Crystal record: Mg2CdAsP (P-4m2)

This crystal was derived from Mg2CdAs2 (P-4m2; itself a randomly generated crystal) by making a 2 + 2 superlattice of As and P (001) planes (on the ordered crystal's own axes).

The geometry is from PBEsol (VASP, 450 eV cutoff) under symmetry constraints. Values from the machine-learned potential MACE-MPA-0 follow a separate relaxation.

Computing times, on virtual CPUs of a shared server
Method | k-points | One run
PBEsol (VASP) | 8×8×2 | 4 min on 1 CPU
MACE-MPA-0 | n/a | under 1 s on 1 CPU
One run is the wall time to compute the 10-atom cell from scratch, at fixed geometry with those k-points, plus any analysis of its bands, orbitals and charges, which differs between methods.

The density of states is a broadened average over interpolated bands, and can be 20% or more from the value at the Fermi level itself. The formation energy's elemental references include orthorhombic P.

The crystal is tetragonal (P-4m2). Its primitive cell in extended XYZ format, in Å:
10
Lattice="3.8363 0 0 0 3.8363 0 0 0 13.8135" pbc="T T T"
Mg 0 1.918 1.115
Mg 0 1.918 7.851
Mg 1.918 0 5.792
Mg 1.918 0 12.869
P 1.918 0 1.65
P 0 1.918 5.257
As 1.918 0 8.472
As 0 1.918 12.248
Cd 0 0 3.453
Cd 0 0 10.36

Formation energy (eV/atom): PBEsol gives −0.363, MACE-MPA-0 gives −0.362
Volume per atom (Å³): PBEsol gives 20.33, MACE-MPA-0 gives 21.11
Bulk modulus (GPa): MACE-MPA-0 gives 57
Density of states within 0.4 eV of E_F (states/eV per atom): PBEsol gives 0.14

It has no band gap in PBEsol.

At 0 K, MACE-MPA-0 finds no imaginary vibration in a supercell of 40 atoms.